Relaxed surfaces of Hf6ON2 (P-31m)

Miller indices refer to the conventional cell with roughly a = 5.5 Å, c = 5.2 Å. A slab's termination, or an adsorbate's site, needn't be the most stable one. Unless it was free, the lattice is the bulk crystal's, which may come from another functional.

A (11-21) slab (30 Hf, 10 N and 5 O atoms), relaxed in r2SCAN:
45
Lattice="7.591 0 0 1.4368 7.4538 0 0 0 25.2239" pbc="T T F"
Hf 3.633 0.871 7.625
O 3.767 3.111 7.627
Hf 1.543 3.402 7.625
Hf 7.134 5.89 7.591
N 5.834 0.629 7.665
N 1.722 5.609 7.665
Hf 0.466 0.385 7.954
Hf 6.028 2.845 7.983
Hf 3.934 5.38 7.983
Hf 5.611 0.485 10.001
Hf 3.592 2.965 10.002
Hf 1.538 5.418 10.001
O 0.306 0.252 10.151
N 5.857 2.737 10.157
N 3.796 5.233 10.157
Hf 6.051 4.996 10.302
Hf 2.589 0.023 10.364
Hf 0.513 2.538 10.364
Hf 5.652 2.554 12.412
Hf 3.578 5.067 12.412
Hf 0.113 0.093 12.459
N 7.896 2.346 12.612
O 5.847 4.828 12.612
N 3.798 7.309 12.612
Hf 2.553 2.108 12.765
Hf 8.116 4.588 12.812
Hf 6.042 7.101 12.812
Hf 7.668 2.178 14.86
Hf 5.643 4.659 14.922
Hf 3.59 7.117 14.86
O 2.36 1.949 15.073
N 7.898 4.422 15.067
N 5.837 6.918 15.067
Hf 4.646 1.716 15.223
Hf 2.565 4.237 15.223
Hf 8.102 6.69 15.222
Hf 7.76 4.275 17.241
Hf 5.666 6.81 17.241
Hf 2.2 1.817 17.27
Hf 6.624 1.33 17.599
N 4.424 1.572 17.559
Hf 4.56 3.765 17.633
N 2.381 4.046 17.559
Hf 2.56 6.253 17.599
O 7.926 6.544 17.596

A (21-31) slab (36 Hf, 12 N and 6 O atoms), relaxed in r2SCAN with the first 21 atoms held:
54
Lattice="7.591 0 0 2.6661 10.621 0 0 0 25.0114" pbc="T T F"
Hf 2.581 1.452 10.626
Hf 6.269 9.104 10.943
N 8.513 9.373 11.055
Hf 3.166 9.621 11.208
Hf 4.217 6.707 11.476
N 6.462 6.956 11.629
Hf 8.706 7.225 11.74
Hf 2.137 4.255 12.058
O 4.41 4.538 12.202
Hf 6.684 4.821 12.347
Hf 7.706 1.851 12.664
N 2.359 2.121 12.776
Hf 4.603 2.369 12.929
Hf 8.32 10.076 13.197
N 2.973 10.324 13.35
Hf 5.218 10.594 13.462
Hf 6.239 7.624 13.779
O 8.513 7.907 13.924
Hf 3.195 8.19 14.068
Hf 4.217 5.22 14.386
N 6.462 5.489 14.498
Hf 5.784 2.268 7.57
N 7.871 2.397 7.693
Hf 2.354 2.817 7.794
Hf 3.632 0.036 8.152
N 5.843 0.231 8.157
Hf 0.481 0.422 8.432
Hf 4.246 8.168 8.728
O 6.453 8.452 8.659
Hf 8.68 8.763 8.968
Hf 2.251 5.749 9.228
N 4.407 6.079 9.323
Hf 6.607 6.323 9.535
Hf 7.683 3.354 9.767
N 2.339 3.593 9.835
Hf 4.595 3.874 9.936
Hf 5.598 0.897 10.406
O 0.296 1.18 10.494
Hf 8.736 5.729 14.578
Hf 2.18 2.796 14.968
N 4.414 3.058 15.122
Hf 6.655 3.341 15.203
Hf 0.119 0.301 15.455
O 2.365 0.561 15.641
Hf 4.55 0.918 15.718
Hf 8.364 8.536 16.041
N 2.977 8.842 16.298
Hf 5.165 9.084 16.267
Hf 6.314 6.218 16.525
N 8.535 6.422 16.823
Hf 3.133 6.687 16.846
Hf 4.368 3.867 17.151
O 6.517 4.265 17.354
Hf 8.674 4.381 17.369

A (11-22) slab (36 Hf, 12 N and 6 O atoms), relaxed in r2SCAN:
54
Lattice="7.591 0 0 0 9.6661 0 0 0 25.1552" pbc="T T F"
Hf 5.744 0 7.707
Hf 5.666 3.166 7.71
Hf 5.666 6.5 7.71
N 7.308 1.605 7.82
O 7.332 4.833 7.803
N 7.308 8.062 7.82
Hf 1.174 0 8.186
Hf 1.196 3.199 8.228
Hf 1.196 6.467 8.228
Hf 3.654 4.833 9.391
Hf 3.634 1.643 9.455
Hf 3.634 8.023 9.455
O 5.241 0 9.799
N 5.233 3.214 9.774
N 5.233 6.452 9.774
Hf 6.813 1.624 10.122
Hf 6.777 4.833 10.099
Hf 6.813 8.042 10.122
Hf 1.621 0 11.257
Hf 1.589 3.204 11.292
Hf 1.589 6.462 11.292
N 3.16 1.615 11.658
O 3.159 4.833 11.653
N 3.16 8.051 11.658
Hf 4.754 3.201 11.945
Hf 4.754 6.465 11.945
Hf 4.722 0 11.981
Hf 7.147 1.632 13.21
Hf 7.179 4.833 13.174
Hf 7.147 8.034 13.21
O 1.151 0 13.502
N 1.15 3.218 13.497
N 1.15 6.448 13.497
Hf 2.721 1.629 13.864
Hf 2.69 4.833 13.898
Hf 2.721 8.037 13.864
Hf 5.088 3.209 15.033
Hf 5.088 6.457 15.033
Hf 5.125 0 15.056
N 6.669 1.619 15.382
O 6.66 4.833 15.356
N 6.669 8.047 15.382
Hf 0.677 3.19 15.7
Hf 0.677 6.476 15.7
Hf 0.656 0 15.764
Hf 3.115 1.634 16.927
Hf 3.115 8.032 16.927
Hf 3.136 4.833 16.97
N 4.593 3.229 17.335
N 4.593 6.438 17.335
O 4.569 0 17.352
Hf 6.236 1.667 17.446
Hf 6.157 4.833 17.448
Hf 6.236 7.999 17.446
